Relaxed structures from a DFT study of HBr adsorbed on Si(111), with one H on each top Si atom

They can include metastable forms and reference structures, such as a clean host or a free molecule. Learned potentials proposed many of the starting structures, and made any amorphous part.

A slab (BrH19Si54), relaxed in r2SCAN+rVV10 with the first 27 atoms held:
74
Lattice="11.531 0 0 -5.7655 9.9862 0 0 0 27" pbc="T T F"
H 1.922 1.11 5
H 5.766 1.11 5
H 9.609 1.11 5
H 0 4.438 5
H 3.844 4.438 5
H 7.687 4.438 5
H -1.922 7.767 5
H 1.922 7.767 5
H 5.766 7.767 5
Si 1.922 1.11 6.496
Si 5.766 1.11 6.496
Si 9.609 1.11 6.496
Si 0 4.438 6.496
Si 3.844 4.438 6.496
Si 7.687 4.438 6.496
Si -1.922 7.767 6.496
Si 1.922 7.767 6.496
Si 5.766 7.767 6.496
Si 0 0 7.28
Si 3.844 0 7.28
Si 7.687 0 7.28
Si -1.922 3.329 7.28
Si 1.922 3.329 7.28
Si 5.766 3.329 7.28
Si -3.844 6.657 7.28
Si 0 6.657 7.28
Si 3.844 6.657 7.28
Si 0 0.001 9.629
Si 3.846 0 9.628
Si 7.686 0 9.628
Si -1.922 3.329 9.629
Si 1.922 3.329 9.629
Si 5.766 3.329 9.63
Si -3.844 6.656 9.63
Si 0 6.658 9.628
Si 3.844 6.656 9.63
Si 0.001 2.219 10.416
Si 3.845 2.219 10.416
Si 7.688 2.219 10.416
Si -1.92 5.548 10.415
Si 1.922 5.548 10.415
Si 5.766 5.547 10.421
Si -3.842 8.876 10.412
Si 0.001 8.876 10.418
Si 3.843 8.876 10.412
Si 0.001 2.219 12.767
Si 3.846 2.218 12.767
Si 7.688 2.218 12.767
Si -1.92 5.546 12.765
Si 1.922 5.546 12.765
Si 5.767 5.54 12.776
Si -3.835 8.88 12.763
Si 0.001 8.877 12.77
Si 3.837 8.88 12.763
Si 1.923 1.11 13.53
Si 5.767 1.11 13.533
Si 9.611 1.11 13.53
Si 0.002 4.438 13.53
Si 3.839 4.435 13.534
Si 7.695 4.435 13.534
Si -1.919 7.763 13.531
Si 1.923 7.764 13.531
Si 5.767 7.771 13.504
H 1.924 1.105 15.025
H 5.767 1.111 15.028
H 9.611 1.105 15.025
H 0.002 4.439 15.025
H 3.83 4.432 15.028
H 7.705 4.432 15.028
H -1.926 7.763 15.026
H 1.93 7.764 15.026
H 5.767 7.804 15.007
H 5.769 6.485 16.319
Br 5.773 5.615 17.45

A slab (BrH19Si54), relaxed in r2SCAN+rVV10 with the first 27 atoms held:
74
Lattice="11.531 0 0 -5.7655 9.9862 0 0 0 27" pbc="T T F"
H 1.922 1.11 5
H 5.766 1.11 5
H 9.609 1.11 5
H 0 4.438 5
H 3.844 4.438 5
H 7.687 4.438 5
H -1.922 7.767 5
H 1.922 7.767 5
H 5.766 7.767 5
Si 1.922 1.11 6.496
Si 5.766 1.11 6.496
Si 9.609 1.11 6.496
Si 0 4.438 6.496
Si 3.844 4.438 6.496
Si 7.687 4.438 6.496
Si -1.922 7.767 6.496
Si 1.922 7.767 6.496
Si 5.766 7.767 6.496
Si 0 0 7.28
Si 3.844 0 7.28
Si 7.687 0 7.28
Si -1.922 3.329 7.28
Si 1.922 3.329 7.28
Si 5.766 3.329 7.28
Si -3.844 6.657 7.28
Si 0 6.657 7.28
Si 3.844 6.657 7.28
Si 0.001 0 9.629
Si 3.844 0.001 9.629
Si 7.688 -0.001 9.629
Si -1.921 3.328 9.629
Si 1.923 3.328 9.629
Si 5.765 3.328 9.63
Si -3.844 6.658 9.629
Si 0.002 6.658 9.627
Si 3.844 6.658 9.629
Si 0.002 2.218 10.417
Si 3.845 2.219 10.419
Si 7.688 2.218 10.416
Si -1.92 5.548 10.411
Si 1.922 5.547 10.414
Si 5.766 5.547 10.416
Si -3.842 8.877 10.417
Si 0.001 8.876 10.415
Si 3.845 8.876 10.418
Si 0.002 2.218 12.768
Si 3.845 2.219 12.772
Si 7.688 2.212 12.768
Si 1.923 5.549 12.764
Si -1.912 5.552 12.761
Si 5.76 5.55 12.768
Si -3.842 8.877 12.768
Si 0.002 8.876 12.765
Si 3.845 8.876 12.77
Si 1.924 1.109 13.534
Si 5.766 1.105 13.533
Si 9.613 1.109 13.533
Si 0.004 4.437 13.529
Si 3.841 4.438 13.533
Si 7.693 4.44 13.502
Si -1.919 7.768 13.529
Si 1.923 7.766 13.531
Si 5.768 7.768 13.533
H 1.923 1.108 15.029
H 5.772 1.097 15.027
H 9.61 1.111 15.028
H 0 4.441 15.025
H 3.836 4.447 15.027
H 7.718 4.453 15.005
H -1.918 7.762 15.025
H 1.921 7.764 15.026
H 5.769 7.764 15.028
H 6.61 3.817 16.339
Br 5.847 3.384 17.465
